Relaxed structures from a DFT study of the asymmetric 45.0° grain boundary (4 -4 1)/(-1 -14 10) (Σ99) in CsCl-type NiAl

They can include metastable forms and reference structures, such as a clean host or a free molecule. Learned potentials proposed many of the starting structures, and made any amorphous part.

A form of the boundary (192 Al and 192 Ni atoms), relaxed in r2SCAN:
384
Lattice="11.8076 0 0.0003 -2.0837 11.9699 0.0014 0.5001 -2.0296 32.6093" pbc="T T T"
Ni -1.042 5.985 0
Ni 10.065 9.964 0.048
Al 9.731 3.755 0.22
Al 9.013 7.73 0.272
Al 8.349 11.73 0.251
Ni 8.702 1.516 0.45
Ni 7.985 5.494 0.496
Ni 7.304 9.506 0.531
Al 6.942 3.261 0.72
Al 5.57 11.251 0.749
Al 6.254 7.254 0.761
Ni 5.884 1.019 0.958
Ni 5.204 5.009 1.002
Ni 4.518 9.023 1.008
Al 4.14 2.78 1.231
Al 3.488 6.774 1.257
Al 2.761 10.758 1.264
Ni 3.096 0.529 1.491
Ni 2.432 4.554 1.514
Ni 1.738 8.523 1.509
Al 1.389 2.308 1.726
Al 0.699 6.291 1.753
Al -0.001 10.265 1.791
Ni 0.371 0.058 1.987
Ni -0.345 4.071 1.963
Ni -1.048 8.025 2.002
Al 10.453 1.819 2.195
Al 9.709 5.802 2.266
Al 9.04 9.784 2.292
Ni 8.701 3.551 2.434
Ni 7.983 7.552 2.541
Ni 7.316 11.556 2.477
Al 7.63 1.325 2.678
Al 6.953 5.315 2.748
Al 6.247 9.305 2.762
Ni 5.887 3.071 2.927
Ni 5.225 7.067 3.026
Ni 4.478 11.078 2.969
Al 4.83 0.847 3.207
Al 3.492 8.822 3.248
Al 4.173 4.839 3.275
Ni 3.091 2.604 3.506
Ni 2.445 6.593 3.513
Ni 1.737 10.588 3.557
Al 2.079 0.356 3.784
Al 1.383 4.357 3.75
Al 0.702 8.336 3.756
Ni 0.39 2.101 3.971
Ni -0.349 6.112 3.99
Ni -0.987 10.079 4.058
Al 11.16 -0.135 4.212
Al 10.429 3.874 4.19
Al 9.719 7.862 4.262
Ni 9.391 1.603 4.367
Ni 7.961 9.602 4.544
Al 7.638 3.371 4.63
Ni 8.661 5.625 4.588
Al 6.205 11.339 4.65
Al 6.946 7.364 4.805
Ni 6.563 1.13 4.903
Ni 5.989 5.149 5.037
Al 4.882 2.917 5.128
Ni 5.22 9.095 5.051
Al 4.197 6.853 5.263
Al 3.492 10.843 5.251
Ni 2.456 8.597 5.449
Ni 3.832 0.696 5.462
Ni 3.053 4.625 5.57
Al 1.351 6.393 5.774
Al 2.06 2.411 5.856
Al 0.763 10.449 5.871
Ni 0.335 4.182 5.991
Ni -0.337 8.177 5.995
Ni 1.055 0.2 6.1
Al 11.093 1.92 6.114
Al 10.407 5.975 6.233
Al 9.713 9.947 6.219
Ni 9.974 -0.319 6.297
Ni 9.334 3.663 6.32
Ni 8.685 7.671 6.507
Al 8.302 1.456 6.558
Ni 6.633 3.141 6.82
Al 6.99 9.336 6.866
Ni 5.404 11.172 6.929
Al 7.734 5.373 7.025
Al 5.651 0.773 7.134
Al 4.885 4.87 7.148
Ni 5.926 7.07 7.071
Al 4.207 9.016 7.249
Ni 4.052 2.595 7.279
Ni 3.101 6.652 7.394
Al 1.394 8.474 7.701
Al 10.932 4.11 8.035
Al 1.864 4.437 7.973
Al 11.401 -0.151 8.1
Ni 9.912 1.847 8.144
Ni 0.666 2.161 8.089
Ni 0.23 6.378 8.061
Ni -0.319 10.561 8.063
Al 2.693 0.89 8.204
Al -1.35 8.32 8.15
Ni 8.443 3.629 8.779
Al 2.081 10.73 8.903
Ni 5.843 8.453 9.138
Al 6.095 3.373 9.2
Ni 3.825 3.957 9.154
Ni 3.216 8.438 9.225
Ni 4.44 10.789 9.162
Ni 4.995 1.137 9.275
Al 7.667 1.053 9.264
Al 4.563 6.337 9.263
Al 6.917 10.573 9.327
Ni 6.998 5.757 9.365
Al 8.165 7.924 9.419
Al 9.549 5.506 9.8
Ni 9.388 10.12 9.928
Ni 10.115 0.528 10.074
Al 11.021 2.769 10.16
Ni 0.158 5.054 10.213
Al 0.747 0.463 10.295
Ni 1.754 2.744 10.317
Ni -1.202 7.616 10.312
Al 1.282 7.34 10.367
Al -0.053 9.831 10.391
Ni 3.078 0.127 10.711
Al 2.613 4.981 10.825
Al 4.057 2.432 11.005
Ni 2.312 9.613 11.079
Al 5.5 -0.161 11.163
Ni 5.123 4.74 11.163
Al 4.751 9.367 11.152
Ni 6.483 2.093 11.3
Al 7.566 4.353 11.343
Al 6.136 6.979 11.332
Ni 3.626 7.177 11.282
Ni 7.958 -0.357 11.391
Ni 7.234 9.148 11.427
Al 8.927 1.878 11.675
Ni 8.552 6.629 11.712
Al 10.391 -0.713 11.965
Ni 9.982 4.11 11.953
Al 9.618 8.851 12.068
Ni 11.346 1.564 12.215
Al -0.794 6.293 12.226
Al 0.599 3.828 12.343
Ni -1.069 11.072 12.312
Ni 0.236 8.514 12.451
Al 1.998 1.372 12.554
Ni 1.6 6.106 12.67
Al 1.297 10.815 12.825
Ni 3.003 3.599 12.857
Ni 4.429 1.093 13.048
Al 4.063 5.807 13.15
Al 2.633 8.327 13.069
Al 5.456 3.352 13.211
Ni 3.759 10.531 13.199
Ni 6.53 5.576 13.331
Ni 5.086 8.068 13.33
Al 6.866 0.822 13.372
Ni 7.883 3.089 13.491
Al 6.181 10.269 13.483
Al 7.538 7.808 13.645
Ni 9.282 0.537 13.784
Al 8.926 5.306 13.828
Al 10.296 2.806 14.039
Ni 8.611 9.999 14.008
Ni 9.961 7.531 14.136
Al 11.727 0.271 14.238
Ni -0.448 5.026 14.287
Ni 0.902 2.519 14.434
Al -0.775 9.751 14.401
Al 0.581 7.259 14.6
Ni 2.344 0.044 14.66
Al 1.963 4.763 14.759
Al 3.351 2.282 14.929
Ni 1.617 9.498 14.927
Al 4.768 -0.229 15.101
Ni 3.025 6.983 15.085
Ni 4.391 4.504 15.191
Ni 5.785 2.032 15.28
Al 4.067 9.238 15.278
Ni 7.21 -0.503 15.405
Al 5.473 6.733 15.367
Al 6.851 4.266 15.469
Al 8.229 1.772 15.639
Ni 6.51 8.959 15.574
Ni 7.905 6.487 15.74
Al 9.633 -0.771 15.854
Ni 9.278 4.005 15.939
Ni 10.655 1.484 16.109
Al 8.945 8.702 16.061
Al 10.328 6.223 16.222
Ni 0.25 -1.013 16.305
Al -0.103 3.721 16.387
Al 1.28 1.242 16.548
Ni -0.431 8.46 16.5
Ni 0.947 5.939 16.671
Al 0.592 10.715 16.756
Ni 2.32 3.457 16.87
Ni 3.715 0.985 17.036
Al 1.996 8.172 16.97
Al 3.374 5.678 17.14
Al 4.752 3.211 17.242
Ni 3.014 10.447 17.205
Al 6.157 0.706 17.331
Ni 4.44 7.912 17.329
Ni 5.834 5.44 17.419
Ni 7.199 2.961 17.525
Al 5.457 10.173 17.508
Ni 8.608 0.446 17.683
Al 6.873 7.662 17.681
Al 8.262 5.181 17.85
Ni 7.881 9.9 17.949
Al 9.644 2.685 18.01
Al 11 0.193 18.208
Ni 9.323 7.425 18.176
Ni 10.673 4.918 18.323
Al -1.502 9.673 18.372
Ni 0.263 2.414 18.474
Ni 1.614 -0.055 18.601
Al -0.072 7.138 18.57
Al 1.299 4.638 18.782
Ni 0.943 9.407 18.826
Al 2.687 2.137 18.965
Al 4.044 -0.325 19.127
Ni 2.342 6.855 19.119
Al 3.359 9.122 19.238
Ni 5.139 1.876 19.279
Ni 3.695 4.368 19.278
Ni 6.466 -0.587 19.41
Al 4.768 6.592 19.398
Al 7.592 1.617 19.541
Al 6.161 4.137 19.46
Ni 5.796 8.851 19.562
Al 8.928 -0.871 19.785
Ni 7.221 6.345 19.753
Ni 8.624 3.838 19.94
Al 8.227 8.572 20.056
Ni 9.989 1.43 20.159
Ni 11.294 -1.128 20.297
Al 9.626 6.116 20.267
Al 11.018 3.651 20.384
Ni -1.121 8.38 20.394
Al 0.607 1.094 20.542
Al -0.167 10.658 20.645
Ni 0.243 5.834 20.657
Ni 1.673 3.315 20.897
Al 1.298 8.066 20.935
Ni 2.99 0.796 21.182
Ni 2.267 10.301 21.218
Ni 6.599 2.767 21.328
Al 4.089 2.965 21.278
Al 2.659 5.591 21.267
Ni 3.741 7.851 21.309
Ni 5.102 5.204 21.446
Al 4.725 10.105 21.446
Ni 7.912 0.331 21.531
Al 5.474 0.577 21.457
Al 6.167 7.512 21.605
Al 7.611 4.963 21.785
Ni 7.146 9.817 21.898
Al 10.278 0.113 22.218
Al 8.942 2.604 22.242
Ni 11.427 2.328 22.298
Ni 8.47 7.2 22.292
Al 9.477 9.481 22.315
Ni 10.067 4.89 22.397
Al -0.797 7.175 22.45
Ni 0.11 9.416 22.535
Ni 0.837 -0.176 22.682
Al 0.676 4.438 22.81
Al 2.06 2.02 23.19
Ni 3.227 4.187 23.244
Al 3.307 -0.629 23.283
Al 5.661 3.607 23.346
Ni 5.23 8.807 23.334
Al 2.558 8.891 23.346
Ni 5.785 -0.845 23.448
Ni 7.009 1.506 23.384
Al 4.13 6.571 23.41
Ni 4.382 1.491 23.472
Ni 6.399 5.987 23.455
Al 8.144 -0.786 23.707
Ni 1.782 6.315 23.831
Al 7.531 9.054 24.405
Ni 10.544 -0.616 24.546
Al 11.575 1.624 24.459
Ni 9.994 3.566 24.549
Ni 9.559 7.783 24.521
Ni 0.313 8.097 24.465
Al -1.177 10.095 24.51
Al 8.361 5.507 24.637
Al -0.707 5.834 24.575
Al 8.83 1.47 24.908
Ni 7.124 3.292 25.215
Ni 6.173 7.349 25.331
Al 6.018 0.928 25.36
Ni 4.299 2.874 25.539
Al 5.34 5.074 25.461
Al 4.574 9.171 25.475
Al 2.491 4.571 25.584
Ni 4.82 -1.227 25.681
Al 3.235 0.608 25.744
Ni 3.591 6.803 25.79
Ni 1.54 2.274 26.102
Al 1.923 8.488 26.051
Ni 0.891 6.281 26.29
Ni 0.251 10.263 26.313
Al 0.512 -0.003 26.391
Al -0.183 3.969 26.376
Al -0.868 8.024 26.496
Ni 9.17 9.744 26.509
Ni 10.561 1.767 26.615
Ni 9.89 5.762 26.618
Al 9.462 -0.505 26.739
Al 8.874 3.551 26.835
Al 8.165 7.533 26.753
Ni 7.172 5.319 27.039
Ni 6.392 9.248 27.147
Ni 7.768 1.347 27.16
Al 6.028 3.092 27.346
Al 6.733 -0.899 27.359
Al 5.343 7.027 27.482
Ni 5.005 0.849 27.559
Ni 4.236 4.795 27.572
Ni 3.662 8.814 27.706
Al 3.279 2.58 27.805
Al 4.019 -1.395 27.96
Ni 1.563 4.319 28.021
Al 2.586 6.573 27.979
Ni 2.264 0.343 28.065
Ni 0.834 8.341 28.243
Al 0.506 2.082 28.348
Al -0.204 6.07 28.42
Al -0.935 10.079 28.398
Ni 11.212 -0.134 28.552
Ni 10.574 3.832 28.62
Ni 9.835 7.843 28.639
Al 8.146 9.588 28.826
Al 9.523 1.608 28.853
Al 8.842 5.587 28.859
Ni 8.487 -0.644 29.053
Ni 7.78 3.351 29.097
Ni 7.134 7.34 29.104
Al 6.052 5.105 29.335
Al 6.733 1.122 29.362
Al 5.394 9.097 29.403
Ni 5.747 -1.134 29.641
Ni 5 2.877 29.584
Ni 4.338 6.873 29.683
Al 3.977 0.639 29.847
Al 3.272 4.629 29.861
Al 2.594 8.619 29.931
Ni 2.908 -1.612 30.133
Ni 2.242 2.392 30.068
Ni 1.524 6.393 30.176
Al 1.185 0.16 30.317
Al 0.515 4.142 30.344
Al -0.228 8.125 30.415
Ni 11.273 1.919 30.608
Ni 10.57 5.873 30.647
Ni 9.854 9.886 30.622
Al 10.226 -0.321 30.818
Al 9.526 3.653 30.856
Al 8.836 7.637 30.884
Ni 8.487 1.421 31.1
Ni 7.793 5.39 31.095
Ni 7.129 9.415 31.118
Al 7.464 -0.813 31.345
Al 6.737 3.17 31.353
Al 6.085 7.164 31.378
Ni 5.706 0.921 31.602
Ni 5.02 4.935 31.607
Ni 4.341 8.925 31.652
Al 3.971 2.69 31.849
Al 4.655 -1.307 31.86
Al 3.282 6.683 31.89
Ni 2.921 0.438 32.079
Ni 2.24 4.45 32.114
Ni 1.522 8.428 32.16
Al 1.212 2.214 32.338
Al 1.876 -1.786 32.359
Al 0.493 6.189 32.39
Ni 0.16 -0.02 32.561

A form of the boundary (192 Al and 192 Ni atoms), relaxed in r2SCAN:
384
Lattice="11.8076 0 0.0067 -2.0837 11.9699 0.0002 0.6157 -2.3626 32.6295" pbc="T T T"
Ni -1.042 5.985 0
Ni 10.062 9.962 0.034
Al 9.731 3.751 0.238
Al 9.011 7.732 0.263
Al 8.346 11.732 0.251
Ni 8.694 1.521 0.464
Ni 7.98 5.491 0.501
Ni 7.302 9.505 0.523
Al 6.934 3.258 0.745
Al 5.567 11.251 0.749
Al 6.251 7.254 0.755
Ni 5.881 1.023 0.974
Ni 5.197 5.004 1.006
Ni 4.52 9.021 0.998
Al 4.141 2.775 1.249
Al 3.486 6.773 1.247
Al 2.767 10.759 1.258
Ni 3.102 0.526 1.496
Ni 2.433 4.546 1.513
Ni 1.742 8.529 1.485
Al 1.393 2.302 1.741
Al 0.707 6.292 1.731
Al 0.002 10.268 1.776
Ni 0.371 0.056 1.993
Ni -0.335 4.07 1.972
Ni -1.042 8.031 1.981
Al 10.454 1.815 2.211
Al 9.718 5.801 2.245
Al 9.04 9.785 2.286
Ni 8.705 3.552 2.456
Ni 7.981 7.546 2.524
Ni 7.317 11.544 2.478
Al 7.633 1.325 2.695
Al 6.941 5.307 2.734
Al 6.245 9.301 2.761
Ni 5.872 3.07 2.977
Ni 5.21 7.058 3.011
Ni 4.48 11.076 2.977
Al 4.829 0.843 3.227
Al 3.488 8.822 3.237
Al 4.152 4.826 3.278
Ni 3.092 2.591 3.539
Ni 2.433 6.594 3.491
Ni 1.74 10.581 3.546
Al 0.712 8.341 3.734
Al 2.08 0.353 3.788
Al 1.39 4.348 3.757
Ni -0.326 6.116 3.943
Ni 0.394 2.102 3.998
Ni -0.975 10.087 4.044
Al 11.158 -0.141 4.223
Al 10.44 3.865 4.206
Al 9.736 7.867 4.223
Ni 9.397 1.596 4.386
Ni 8.67 5.615 4.504
Ni 7.96 9.581 4.552
Al 7.641 3.374 4.653
Al 6.211 11.336 4.664
Al 6.93 7.355 4.779
Ni 6.57 1.136 4.918
Ni 5.941 5.138 4.99
Ni 5.201 9.093 5.044
Al 4.836 2.892 5.207
Al 4.165 6.845 5.247
Al 3.488 10.852 5.259
Ni 3.809 0.684 5.486
Ni 2.461 8.597 5.45
Ni 3.039 4.603 5.603
Al 1.364 6.386 5.756
Al 2.083 2.39 5.904
Al 0.777 10.438 5.881
Ni 0.371 4.158 6.015
Ni -0.305 8.194 5.966
Ni 1.071 0.174 6.114
Al 11.105 1.921 6.142
Al 10.464 5.953 6.122
Al 9.72 9.936 6.209
Ni 9.976 -0.316 6.313
Ni 9.338 3.704 6.363
Ni 8.704 7.682 6.412
Al 8.309 1.491 6.593
Ni 6.593 3.155 6.827
Al 7.618 5.375 6.848
Al 6.974 9.328 6.854
Ni 5.377 11.205 6.935
Ni 5.856 7.071 7.022
Al 5.628 0.834 7.12
Al 4.86 4.863 7.131
Al 4.213 9.013 7.25
Ni 3.095 6.599 7.42
Ni 4.031 2.669 7.5
Al 1.406 8.425 7.706
Al 1.996 4.37 8.017
Ni 0.268 6.318 8.031
Al 11.433 -0.182 8.104
Ni 0.744 2.149 8.097
Al 10.955 4.105 8.075
Al -1.344 8.289 8.143
Ni -0.297 10.493 8.091
Al 2.746 0.786 8.198
Ni 9.954 1.824 8.179
Ni 9.398 6.095 8.199
Ni 8.368 3.559 8.734
Al 2.153 10.621 8.914
Ni 5.929 8.377 9.128
Al 5.961 3.286 9.174
Al 4.652 6.296 9.246
Ni 3.277 8.351 9.222
Ni 4.531 10.671 9.191
Ni 5.085 0.944 9.3
Al 7.727 0.97 9.264
Ni 7.03 5.624 9.325
Al 7.005 10.456 9.366
Al 8.239 7.771 9.552
Ni 9.445 10.011 9.923
Ni 10.167 0.428 10.082
Al 11.105 2.638 10.182
Ni 0.364 4.881 10.195
Al 9.668 5.096 10.167
Al 0.802 0.307 10.311
Al 1.381 7.167 10.335
Ni -1.128 7.344 10.259
Ni 1.806 2.577 10.356
Al -0.002 9.652 10.379
Ni 3.131 -0.019 10.706
Al 2.776 4.776 10.747
Al 4.11 2.296 10.93
Ni 5.176 4.619 11.128
Ni 2.355 9.451 11.087
Al 5.558 -0.33 11.192
Al 4.806 9.208 11.163
Ni 6.523 1.948 11.28
Al 6.219 6.822 11.35
Ni 3.698 6.999 11.263
Ni 8.016 -0.496 11.398
Al 7.566 4.18 11.4
Ni 7.287 9.007 11.475
Al 8.977 1.733 11.704
Ni 8.621 6.454 11.827
Al 10.452 -0.853 11.96
Al 9.693 8.671 12.027
Ni 10.086 3.885 12.118
Ni 11.397 1.422 12.243
Al -0.701 6.125 12.259
Ni -1.015 10.908 12.308
Al 0.697 3.662 12.364
Ni 0.306 8.342 12.426
Al 2.061 1.208 12.56
Ni 1.694 5.923 12.634
Ni 3.09 3.434 12.799
Al 1.353 10.658 12.825
Ni 4.489 0.946 13.028
Al 4.138 5.647 13.142
Al 2.702 8.158 13.058
Al 5.521 3.196 13.198
Ni 3.814 10.362 13.218
Ni 5.151 7.903 13.338
Al 6.923 0.66 13.376
Ni 6.596 5.424 13.384
Ni 7.927 2.908 13.542
Al 6.236 10.111 13.498
Al 7.599 7.657 13.686
Ni 9.341 0.367 13.799
Al 8.993 5.131 13.898
Ni 8.674 9.839 13.986
Al 10.364 2.61 14.125
Ni 10.028 7.379 14.134
Al 11.788 0.106 14.251
Ni -0.372 4.842 14.304
Al -0.711 9.591 14.385
Ni 0.983 2.343 14.462
Al 0.652 7.094 14.574
Ni 2.406 -0.12 14.664
Al 2.046 4.587 14.734
Al 3.426 2.118 14.913
Ni 1.688 9.341 14.925
Al 4.834 -0.387 15.098
Ni 3.09 6.816 15.07
Ni 4.471 4.338 15.173
Ni 5.861 1.872 15.278
Al 4.131 9.069 15.289
Ni 7.276 -0.672 15.419
Al 5.532 6.57 15.392
Al 6.918 4.101 15.505
Ni 6.565 8.794 15.605
Al 8.296 1.6 15.672
Ni 7.96 6.328 15.783
Al 9.699 -0.943 15.866
Ni 9.342 3.84 16.012
Al 9.004 8.547 16.061
Ni 10.73 1.301 16.165
Al 10.391 6.062 16.222
Ni 0.317 -1.179 16.315
Al -0.033 3.549 16.408
Ni -0.372 8.31 16.464
Al 1.355 1.064 16.568
Ni 1.016 5.771 16.618
Ni 2.398 3.283 16.847
Al 0.659 10.554 16.763
Ni 3.793 0.817 17.025
Al 2.063 8.011 16.957
Al 3.441 5.51 17.124
Al 4.826 3.041 17.238
Ni 3.082 10.283 17.211
Al 6.227 0.542 17.34
Ni 4.497 7.739 17.352
Ni 5.887 5.273 17.456
Al 5.524 9.998 17.531
Ni 7.268 2.795 17.559
Ni 8.67 0.27 17.704
Al 6.932 7.493 17.717
Al 8.313 5.024 17.895
Ni 7.952 9.731 17.965
Al 9.706 2.517 18.055
Al 11.069 0.02 18.244
Ni 9.375 7.268 18.168
Ni 10.73 4.769 18.325
Al -1.43 9.505 18.378
Ni 0.33 2.232 18.496
Al -0.006 7.001 18.504
Ni 1.684 -0.228 18.643
Al 1.366 4.48 18.732
Ni 1.017 9.244 18.83
Al 2.759 1.954 18.944
Al 4.122 -0.5 19.131
Ni 2.431 6.703 19.088
Ni 3.762 4.187 19.245
Ni 5.207 1.708 19.291
Al 3.435 8.951 19.253
Ni 6.544 -0.751 19.411
Al 4.837 6.415 19.432
Al 6.22 3.964 19.487
Al 7.657 1.453 19.572
Ni 5.87 8.665 19.601
Al 9.005 -1.047 19.805
Ni 7.268 6.177 19.83
Ni 8.664 3.688 19.996
Al 8.297 8.403 20.07
Ni 10.052 1.269 20.203
Ni 11.374 -1.297 20.321
Al 9.661 5.949 20.265
Al 11.059 3.486 20.37
Ni -1.039 8.189 20.386
Ni 0.272 5.726 20.512
Al 0.665 0.94 20.602
Al -0.093 10.464 20.669
Ni 1.737 3.157 20.802
Al 1.382 7.878 20.925
Ni 3.072 0.604 21.154
Al 2.793 5.431 21.229
Ni 2.342 10.107 21.231
Al 4.139 2.789 21.28
Ni 3.835 7.663 21.349
Ni 6.66 2.612 21.366
Al 4.801 9.941 21.437
Ni 8.003 0.16 21.542
Al 5.552 0.403 21.467
Ni 5.182 4.992 21.501
Al 6.248 7.315 21.7
Al 7.582 4.835 21.883
Ni 7.227 9.63 21.923
Al 10.36 -0.041 22.25
Al 8.977 2.444 22.294
Ni 8.553 7.034 22.273
Al 9.556 9.304 22.319
Ni 11.486 2.267 22.37
Ni 9.994 4.73 22.435
Al -0.747 6.973 22.447
Al 0.69 4.515 22.463
Ni 0.192 9.183 22.547
Ni 0.913 -0.4 22.707
Al 2.12 1.84 23.078
Al 3.353 -0.845 23.264
Ni 3.328 3.987 23.304
Ni 5.273 8.667 23.329
Ni 5.827 -1.06 23.439
Ni 7.081 1.26 23.407
Al 5.706 3.315 23.384
Al 2.632 8.641 23.366
Ni 4.429 1.234 23.501
Al 4.398 6.325 23.455
Al 8.205 -1.01 23.715
Ni 1.99 6.052 23.895
Ni 0.96 3.516 24.431
Al 7.612 8.825 24.432
Ni 10.655 -0.882 24.538
Al 11.702 1.322 24.486
Ni 9.614 7.462 24.532
Ni 0.404 7.787 24.451
Al -1.075 9.793 24.526
Ni 10.09 3.293 24.599
Al 8.362 5.241 24.612
Al -0.597 5.506 24.555
Al 8.952 1.186 24.923
Ni 6.327 6.942 25.129
Ni 7.263 3.012 25.209
Al 6.146 0.598 25.38
Al 5.498 4.748 25.499
Al 4.73 8.777 25.51
Ni 4.502 2.54 25.607
Ni 4.981 -1.594 25.695
Al 3.384 0.283 25.776
Al 2.74 4.236 25.782
Ni 3.765 6.456 25.802
Al 2.049 8.12 26.036
Ni 1.654 1.929 26.218
Ni 1.02 5.907 26.266
Ni 0.382 9.927 26.316
Al 0.638 -0.325 26.42
Al -0.105 3.658 26.507
Al -0.747 7.69 26.487
Ni 9.287 9.437 26.516
Ni 9.987 5.453 26.615
Al 9.582 -0.827 26.748
Ni 10.663 1.417 26.664
Al 8.276 7.221 26.725
Al 8.994 3.225 26.874
Ni 7.32 5.008 27.026
Ni 6.549 8.927 27.143
Ni 7.897 1.014 27.179
Al 6.87 -1.241 27.37
Al 6.194 2.766 27.383
Al 5.522 6.719 27.422
Ni 5.157 0.518 27.585
Ni 4.417 4.473 27.639
Ni 3.788 8.475 27.711
Al 3.428 2.256 27.851
Al 4.148 -1.725 27.966
Al 2.717 6.237 27.977
Ni 2.398 0.03 28.077
Ni 1.689 3.996 28.125
Ni 0.961 8.015 28.244
Al 0.622 1.744 28.406
Al -0.081 5.746 28.424
Al -0.799 9.752 28.407
Ni 11.333 -0.476 28.585
Ni 9.964 7.509 28.631
Ni 10.684 3.495 28.687
Al 8.278 9.258 28.841
Al 9.646 1.27 28.895
Al 8.968 5.263 28.873
Ni 8.618 -0.97 29.083
Ni 7.925 3.017 29.139
Ni 7.266 7.02 29.091
Al 6.871 0.789 29.392
Al 6.207 4.785 29.351
Al 5.529 8.768 29.402
Ni 5.148 2.553 29.618
Ni 5.879 -1.465 29.653
Ni 4.486 6.541 29.652
Al 4.113 0.31 29.869
Al 3.417 4.304 29.895
Al 2.725 8.286 29.934
Ni 2.377 2.065 30.106
Ni 3.041 -1.933 30.151
Ni 1.653 6.059 30.173
Al 1.318 -0.174 30.343
Al 0.641 3.81 30.385
Al -0.096 7.796 30.419
Ni 11.4 1.58 30.649
Ni 9.987 9.555 30.637
Ni 10.694 5.541 30.657
Al 10.357 -0.657 30.853
Al 9.651 3.319 30.898
Al 8.965 7.309 30.888
Ni 8.617 1.082 31.145
Ni 7.925 5.065 31.116
Ni 7.256 9.085 31.133
Al 7.591 -1.148 31.372
Al 6.873 2.838 31.383
Al 6.218 6.836 31.38
Ni 5.838 0.59 31.632
Ni 5.161 4.607 31.624
Ni 4.477 8.588 31.656
Al 4.791 -1.64 31.88
Al 4.107 2.357 31.874
Al 3.424 6.353 31.884
Ni 3.056 0.106 32.106
Ni 2.378 4.12 32.128
Ni 1.664 8.09 32.165
Al 2.012 -2.121 32.378
Al 1.347 1.879 32.366
Al 0.627 5.86 32.391
Ni 0.296 -0.351 32.595
